Relaxed crystal structures

V2NiAs3 (C2/m), relaxed in r2SCAN:
{"group": "C2/m", "cell": {"a": 12.757, "b": 3.481, "c": 8.557, "beta": 102.54}, "sites": [["V", "4i", 0.1715, 0, 0.8672], ["V", "4i", 0.3229, 0, 0.6338], ["Ni", "2a", 0, 0, 0], ["Ni", "2d", 0, 0.5, 0.5], ["As", "4i", 0.0242, 0, 0.3085], ["As", "4i", 0.3179, 0, 0.3435], ["As", "4i", 0.3723, 0, 0.9381]]}
